Relaxed surfaces of BaPbTiNbO6 (F-43m)

Miller indices refer to the conventional cell with roughly a = 8.1 Å. A slab's termination, or an adsorbate's site, needn't be the most stable one. Unless it was free, the lattice is the bulk crystal's, which may come from another functional.

A (100) slab (3 Ba, 3 Nb, 18 O, 3 Pb and 3 Ti atoms), relaxed in r2SCAN with the first 10 atoms held:
30
Lattice="5.6903 0 0 0 5.6903 0 0 0 25.8675" pbc="T T F"
Nb 0 0 11.924
O 1.428 1.428 11.924
O 4.262 1.428 11.924
Ti 2.845 2.845 11.924
O 1.428 4.262 11.924
O 4.262 4.262 11.924
O 0 0 13.944
Pb 2.845 0 13.936
Ba 0 2.845 13.936
O 2.845 2.845 13.927
O 1.407 1.436 7.905
O 4.286 1.437 7.904
O 1.408 4.258 7.905
O 4.285 4.258 7.905
Ti 0.001 0.003 8.013
Nb 2.846 2.848 7.99
Pb 5.689 2.845 9.545
O 0 0.004 9.874
Ba 2.846 0.001 9.899
O 2.849 2.845 9.882
O 1.523 1.314 15.93
Nb 2.88 2.847 15.943
O 1.321 4.174 15.916
O 4.184 4.362 15.946
Ti 0.021 0.037 15.965
O 4.357 1.498 16.049
Pb 0.257 3.192 17.84
Ba 2.922 0.081 17.945
O 2.62 2.949 17.927
O 0.098 5.472 17.907

A (110) slab (4 Ba, 4 Nb, 24 O, 4 Pb and 4 Ti atoms), relaxed in r2SCAN with the first 16 atoms held:
40
Lattice="5.6903 0 0 0 8.0473 0 0 0 27.1924" pbc="T T F"
Ti 0 0 12.174
O 0 2.004 12.174
Pb 2.845 2.012 12.174
Nb 0 4.024 12.174
O 0 6.044 12.174
Ba 2.845 6.036 12.174
O 1.417 0 13.59
O 4.274 0 13.59
O 1.428 4.024 13.602
O 4.262 4.024 13.602
Nb 2.845 0 15.019
Ba 0 2.012 15.019
O 2.845 2.02 15.019
Ti 2.845 4.024 15.019
Pb 0 6.036 15.019
O 2.845 6.027 15.019
Pb 0 6.672 7.069
O 1.415 8.019 8.01
O 4.275 8.019 8.01
O 2.845 2.329 8.962
O 2.845 5.926 9.248
Nb 2.845 7.816 9.226
Ba 0 1.836 9.253
Ti 2.845 4 9.596
O 1.438 3.944 10.748
O 4.253 3.944 10.748
O 1.496 0.137 10.785
O 4.194 0.137 10.785
O 1.349 4.161 16.407
O 4.341 4.161 16.407
O 1.408 7.968 16.444
O 4.283 7.968 16.444
Ti 0 8.024 17.596
O 0 1.903 17.945
Ba 2.845 5.86 17.939
Nb 0 3.792 17.967
O 0 6.353 18.23
O 1.43 3.996 19.182
O 4.26 3.996 19.182
Pb 2.845 2.649 20.123

A (211) slab (7 Ba, 7 Nb, 42 O, 7 Pb and 7 Ti atoms), relaxed in r2SCAN with the first 26 atoms held:
70
Lattice="5.6903 0 0 0 13.9384 0 0 0 27.3054" pbc="T T F"
Nb 2.845 2.323 12.01
O 0 5.803 12.017
Pb 2.845 5.808 12.01
Ti 2.845 9.292 12.01
O 0 12.782 12.003
Ba 2.845 12.777 12.01
O 1.417 3.489 12.835
O 4.274 3.489 12.835
O 1.428 10.449 12.828
O 4.262 10.449 12.828
O 2.845 8.136 13.646
Pb 0 1.162 13.653
O 2.845 1.157 13.659
Ti 0 4.646 13.653
Ba 0 8.131 13.653
Nb 0 11.615 13.653
O 1.417 5.803 14.471
O 4.274 5.803 14.471
O 1.428 12.782 14.477
O 4.262 12.782 14.477
Ti 2.845 0 15.295
O 0 3.489 15.289
Ba 2.845 3.485 15.295
Nb 2.845 6.969 15.295
O 0 10.449 15.302
Pb 2.845 10.454 15.295
Pb 4.053 1.573 7.16
O 2.793 10.758 7.452
O 3.337 3.645 7.667
Ba 2.838 8.341 8.564
O 5.393 1.322 8.873
O 0.003 8.333 8.85
Nb 2.809 11.849 8.877
Ti 2.898 4.747 8.977
O 1.392 5.832 9.299
O 4.232 5.913 9.455
O 4.365 12.707 9.515
O 1.319 12.804 9.454
Ti 5.664 0.179 10.27
Nb 0.02 7.11 10.254
O 2.861 10.49 10.259
Ba 0.008 3.498 10.351
O 2.841 3.647 10.442
Pb 5.633 10.627 10.535
O 1.39 1.204 11.166
O 1.497 8.1 11.151
O 4.283 8.167 11.181
O 4.295 1.162 11.291
O 4.297 1.147 16.005
O 1.395 1.107 16.143
O 4.282 8.131 16.132
O 1.495 8.21 16.159
Pb 5.67 5.51 16.82
Ba 0.025 12.745 16.885
O 2.86 12.679 16.938
Nb 5.667 2.158 17.032
O 2.823 5.779 17.001
Ti 0.003 9.051 17.092
O 4.327 3.546 17.748
O 1.323 3.5 17.784
O 4.27 10.346 17.911
O 1.376 10.467 18.148
Ti 2.817 4.44 18.364
O 0.019 7.92 18.436
Nb 2.913 11.515 18.408
O 5.383 0.972 18.477
Ba 2.823 7.825 18.785
O 2.825 5.47 19.736
O 3.335 12.532 19.866
Pb 4.246 0.669 20.36

A (331) slab (6 Ba, 6 Nb, 36 O, 6 Pb and 6 Ti atoms), relaxed in r2SCAN with the first 25 atoms held:
60
Lattice="5.6903 0 0 2.8452 12.4018 0 0 0 26.4213" pbc="T T F"
O 1.417 0.98 11.137
O 4.274 0.98 11.137
Ba 2.845 7.18 11.131
O 5.69 7.188 11.129
Nb 5.69 5.222 11.592
O 4.274 9.463 12.048
O 7.107 9.463 12.048
Pb 2.845 3.264 12.054
O 5.69 3.256 12.056
Ti 5.69 1.305 12.515
O 1.428 5.55 12.983
O 4.262 5.55 12.983
Ba 5.69 11.749 12.977
O 2.845 11.757 12.975
Nb 2.845 9.791 13.439
O 1.417 1.63 13.894
O 4.274 1.63 13.894
O 2.845 7.825 13.902
Pb 5.69 7.833 13.9
Ti 2.845 5.875 14.362
O 2.845 3.924 14.821
Ba 5.69 3.916 14.823
O 4.274 10.119 14.829
O 7.107 10.119 14.829
Nb 2.845 1.958 15.285
Pb 5.69 6.032 7.408
O 2.845 6.269 8.15
Nb 2.845 8.161 8.192
O 1.377 0.281 8.503
O 4.313 0.281 8.503
Ba 5.69 2.441 9.079
O 2.845 2.668 9.113
Ti 2.845 4.503 9.061
O 4.253 8.776 9.23
O 7.127 8.776 9.23
Nb 2.845 0.489 9.576
Pb 2.845 11.367 9.939
O 1.432 4.86 10.187
O 4.258 4.86 10.187
O 5.69 11.051 10.264
Ti 5.69 9.16 10.644
O 2.845 0.065 15.687
O 1.456 6.135 15.728
O 4.235 6.135 15.728
Pb 2.845 12.076 15.904
Ti 5.69 10.447 16.328
O 5.69 8.501 16.607
O 1.461 2.202 16.757
O 4.229 2.202 16.757
Ba 2.845 8.701 17.053
Nb 5.69 6.63 17.285
O 4.328 10.959 17.439
O 7.053 10.959 17.439
O 5.69 4.563 17.646
Pb 2.845 5.125 17.656
Ti 5.69 2.707 17.783
O 4.229 6.832 18.379
O 7.152 6.832 18.379
Ba 2.845 0.498 18.548
O 5.69 1.727 19.195

A (331) slab (12 Ba, 12 Nb, 72 O, 12 Pb and 12 Ti atoms), relaxed in r2SCAN with the first 42 atoms held:
120
Lattice="11.3807 0 0 2.8452 12.4018 0 0 0 26.8771" pbc="T T F"
Nb 5.69 5.222 11.592
Nb 11.381 5.222 11.592
O 4.274 9.463 12.048
O 7.107 9.463 12.048
O 9.964 9.463 12.048
O 12.797 9.463 12.048
Pb 2.845 3.264 12.054
O 5.69 3.256 12.056
Pb 8.535 3.264 12.054
O 11.381 3.256 12.056
Ti 5.69 1.305 12.515
Ti 11.381 1.305 12.515
O 1.428 5.55 12.983
O 4.262 5.55 12.983
O 7.119 5.55 12.983
O 9.952 5.55 12.983
Ba 5.69 11.749 12.977
Ba 11.381 11.749 12.977
O 2.845 11.757 12.975
O 8.535 11.757 12.975
Nb 2.845 9.791 13.439
Nb 8.535 9.791 13.439
O 1.417 1.63 13.894
O 4.274 1.63 13.894
O 7.107 1.63 13.894
O 9.964 1.63 13.894
O 2.845 7.825 13.902
Pb 5.69 7.833 13.9
O 8.535 7.825 13.902
Pb 11.381 7.833 13.9
Ti 2.845 5.875 14.362
Ti 8.535 5.875 14.362
O 2.845 3.924 14.821
Ba 5.69 3.916 14.823
O 8.535 3.924 14.821
Ba 11.381 3.916 14.823
O 4.274 10.119 14.829
O 7.107 10.119 14.829
O 9.964 10.119 14.829
O 12.797 10.119 14.829
Nb 2.845 1.958 15.285
Nb 8.535 1.958 15.285
Pb 4.439 7.744 7.384
Pb 12.625 7.741 7.381
O 8.538 6.041 7.734
O 2.84 6.098 7.952
Nb 8.537 7.893 8.246
O 1.416 0.274 8.521
O 9.957 0.289 8.524
O 4.27 0.39 8.506
O 7.112 0.39 8.516
Pb 2.844 10.673 8.656
O 2.81 2.837 8.885
O 8.565 2.904 8.867
Ti 2.835 4.612 9.086
Ti 8.545 4.668 9.053
Pb 8.526 11.118 9.062
Ba 5.701 2.449 9.22
Ba 11.371 2.364 9.179
O 7.108 8.504 9.218
O 9.964 8.497 9.225
O 4.377 8.742 9.363
O 12.691 8.729 9.365
Nb 2.816 0.445 9.68
Nb 8.561 0.425 9.694
O 1.425 4.887 10.213
O 4.258 4.872 10.209
O 7.125 4.911 10.19
O 9.952 4.927 10.195
O 11.299 11.043 10.276
O 5.777 11.054 10.274
Ti 5.644 9.117 10.684
Ti 11.424 9.102 10.685
Ba 2.848 7.292 11.065
O 1.484 1.165 11.174
O 4.228 1.184 11.184
O 7.172 1.193 11.184
O 9.899 1.167 11.174
O 5.686 7.178 11.27
Ba 8.532 7.228 11.317
O 11.386 7.182 11.285
Pb 2.857 12.396 15.509
O 12.782 6.144 15.73
O 7.099 6.159 15.718
Pb 8.548 12.14 15.701
O 2.771 0.015 15.751
O 8.608 0.013 15.751
O 9.897 6.112 15.795
O 4.189 6.156 15.765
Ti 5.777 10.454 16.214
Ti 11.318 10.454 16.215
O 5.701 8.526 16.622
O 11.388 8.499 16.644
O 1.421 2.219 16.736
O 9.957 2.224 16.739
O 4.268 2.182 16.761
O 7.114 2.178 16.759
Ba 2.867 8.536 16.801
Ba 8.566 8.685 17.07
Nb 11.407 6.64 17.279
Nb 5.741 6.663 17.28
O 7.097 10.935 17.407
O 9.995 10.931 17.413
O 5.696 4.575 17.659
Pb 2.906 5.112 17.694
Pb 8.602 5.113 17.657
Ti 11.382 2.61 17.797
Ti 5.695 2.758 17.772
O 11.377 4.426 17.753
O 4.348 10.901 17.815
O 12.738 10.899 17.804
O 4.249 6.83 18.363
O 7.189 6.832 18.39
O 9.959 6.786 18.416
O 12.882 6.787 18.366
Nb 2.85 11.7 18.522
Ba 3.346 0.481 18.585
Ba 8.049 0.484 18.584
O 11.376 1.133 19.099
O 5.696 1.651 19.164

A (111) slab (9 Ba, 9 Nb, 54 O, 9 Pb and 9 Ti atoms), relaxed in r2SCAN with the first 33 atoms held:
90
Lattice="9.8559 0 0 4.928 8.5355 0 0 0 29.7384" pbc="T T F"
Ti 3.285 0 12.546
Ti 8.213 2.845 12.546
Ti 3.285 5.69 12.546
O 1.649 0 13.703
Ba 6.571 0 13.708
O 4.103 1.417 13.703
O 9.031 1.428 13.703
Ba 1.643 2.845 13.708
O 6.577 2.845 13.703
O 4.103 4.274 13.703
O 9.031 4.262 13.703
Ba 6.571 5.69 13.708
O 11.505 5.69 13.703
O 4.103 7.107 13.703
O 9.031 7.119 13.703
Nb 0 0 14.869
Nb 4.928 2.845 14.869
Nb 9.856 5.69 14.869
Pb 3.285 0 16.031
O 8.207 0 16.036
O 0.825 1.428 16.036
O 5.753 1.417 16.036
O 3.279 2.845 16.036
Pb 8.213 2.845 16.031
O 5.753 4.274 16.036
O 10.681 4.262 16.036
Pb 3.285 5.69 16.031
O 8.207 5.69 16.036
O 5.753 7.107 16.036
O 10.681 7.119 16.036
Ti 6.571 0 17.192
Ti 1.643 2.845 17.192
Ti 6.571 5.69 17.192
Ti 0 0 8.56
O 8.078 0 8.802
O 0.889 1.54 8.802
O 5.817 6.996 8.802
Ba 3.468 0 8.957
Ba 8.122 3.003 8.957
Ba 3.194 5.532 8.957
O 5.792 1.416 9.238
O 3.258 2.811 9.238
O 10.662 4.227 9.238
O 5.734 4.308 9.238
O 8.186 5.724 9.238
O 10.72 7.12 9.238
Nb 6.562 0 10.193
Nb 1.647 2.852 10.193
Nb 6.575 5.683 10.193
Pb 4.928 2.845 10.964
Pb 9.856 5.69 10.964
O 4.916 0 11.41
O 2.403 1.341 11.41
O 7.493 1.41 11.41
O 9.816 2.751 11.41
O 2.47 4.278 11.41
O 7.398 4.257 11.41
O 4.888 5.784 11.41
O 12.421 7.126 11.41
O 7.33 7.194 11.41
Pb 0 0 11.523
O 4.921 0 18.288
O 2.497 1.392 18.277
O 7.402 1.466 18.277
Ba 4.928 2.845 18.276
O 9.813 2.858 18.277
O 2.467 4.273 18.288
O 7.395 4.262 18.288
O 4.885 5.677 18.277
Ba 9.856 5.69 18.276
O 7.425 7.144 18.277
O 12.33 7.069 18.277
Ba 0 0 18.414
Nb 3.322 0 19.456
Nb 8.195 2.877 19.456
Nb 3.267 5.658 19.456
O 1.692 0 20.62
O 9.01 1.465 20.62
O 4.082 7.07 20.62
O 4.085 1.436 20.66
O 6.57 2.82 20.66
O 4.129 4.28 20.66
O 9.057 4.255 20.66
O 11.498 5.716 20.66
O 9.013 7.1 20.66
Ti 4.928 2.845 21.377
Ti 9.856 5.69 21.377
Pb 7.934 0 21.937
Pb 0.961 1.664 21.937
Pb 5.889 6.871 21.937

A (210) slab (12 Ba, 12 Nb, 72 O, 12 Pb and 12 Ti atoms), relaxed in r2SCAN with the first 40 atoms held:
120
Lattice="9.8559 0 0 -3.2853 14.6924 0 0 0 25.7081" pbc="T T F"
O 3.292 2.935 11.506
Pb 8.213 2.938 11.503
Ba 0 6.612 11.503
O 4.921 6.615 11.499
Pb 1.643 10.285 11.503
O 6.577 10.282 11.506
O -1.649 13.961 11.499
Ba 3.285 13.958 11.503
O 4.11 0.375 12.402
O 9.038 0.366 12.395
Ti 4.928 2.204 12.402
O 0.818 4.042 12.41
O 5.746 4.033 12.402
Nb 6.571 5.877 12.402
O 2.467 7.712 12.395
O 7.395 7.721 12.402
Ti -1.643 9.55 12.402
O -0.825 11.379 12.402
O 4.103 11.388 12.41
Nb 0 13.223 12.402
Ba 1.643 1.469 13.302
O 6.564 1.472 13.298
Pb 3.285 5.142 13.302
O 8.22 5.139 13.306
O -0.007 8.818 13.298
Ba 4.928 8.815 13.302
O 1.649 12.485 13.306
Pb 6.571 12.489 13.302
Nb 8.213 0.735 14.202
O 4.11 2.57 14.194
O 9.038 2.579 14.202
Ti 0 4.408 14.202
O 0.818 6.237 14.202
O 5.746 6.246 14.209
Nb 1.643 8.081 14.202
O 2.467 9.925 14.202
O 7.395 9.916 14.194
Ti 3.285 11.754 14.202
O -0.825 13.592 14.209
O 4.103 13.583 14.202
Pb 0.548 6.454 7.077
Pb 4.612 13.981 7.679
O 4.968 2.081 7.903
Ba 0.067 2.328 7.938
O -1.545 9.419 7.916
O 6.755 5.914 8.047
Ba 3.327 9.515 7.964
O 0.202 13.25 8.035
O 0.918 10.617 8.646
O 7.483 3.262 8.668
Nb 6.437 1.615 8.802
Nb -0.089 8.933 8.844
O 2.65 14.209 8.833
O -2.418 14.585 8.835
O 2.348 3.095 8.888
Ti 8.1 5.225 8.899
O -0.674 6.893 8.914
O 4.194 7.25 8.906
O 5.622 10.371 8.891
Ti 1.541 12.566 8.926
Ba -1.868 11.896 9.102
Ba 4.714 4.587 9.178
Pb 3.079 0.676 9.348
Pb 6.375 8.053 9.411
O 8.276 0.687 9.717
O -0.029 4.282 9.748
O 1.73 8.188 9.749
O 3.252 11.613 9.709
Ti 0.032 0.068 10.519
Ti 3.279 7.424 10.529
O 5.792 12.814 10.542
O 5.848 1.828 10.645
Nb 1.681 3.715 10.556
O 7.431 5.43 10.649
O 2.491 5.499 10.561
O -0.75 9.192 10.635
Nb 4.959 11.035 10.551
O 0.861 12.787 10.628
O 0.741 1.839 10.703
O 4.043 9.194 10.746
Pb 4.717 0.114 14.938
Pb 7.916 7.532 14.854
O 1.681 3.738 15.015
Ba -0.074 11.068 14.967
O 6.539 14.645 15.048
O 3.264 7.338 15.098
O 4.935 11.069 15.082
Ba 6.53 3.674 15.176
O 2.563 1.062 15.871
O 5.718 8.471 15.944
O 4.054 4.789 16.026
O -2.516 12.171 15.999
O 7.286 0.982 16.133
Nb 3.148 2.928 16.092
O -0.781 4.97 16.101
O 0.868 8.532 16.096
Nb 6.515 10.39 16.117
O 2.444 12.08 16.098
Ti -1.74 14.087 16.077
Ti 4.851 6.577 16.169
O -1.587 9.618 16.861
O -0.08 13.185 16.928
O 4.883 2.284 17.002
Ba 1.752 5.842 16.996
O 6.532 5.907 16.989
Pb 3.657 9.309 16.991
Ba 5.077 13.241 17.038
Ti 6.01 0.934 17.442
O 2.083 3.194 17.628
O 3.969 7.121 17.629
Ti -0.071 9.027 17.575
Nb 1.449 12.478 17.61
O -2.563 14.627 17.621
Nb 8.284 5.684 17.657
O 5.56 10.666 17.677
O 0.902 10.653 18.094
O -0.48 7.245 18.151
O 2.556 13.891 18.338
Pb 0.403 1.961 18.507
O 8.511 4.421 18.849
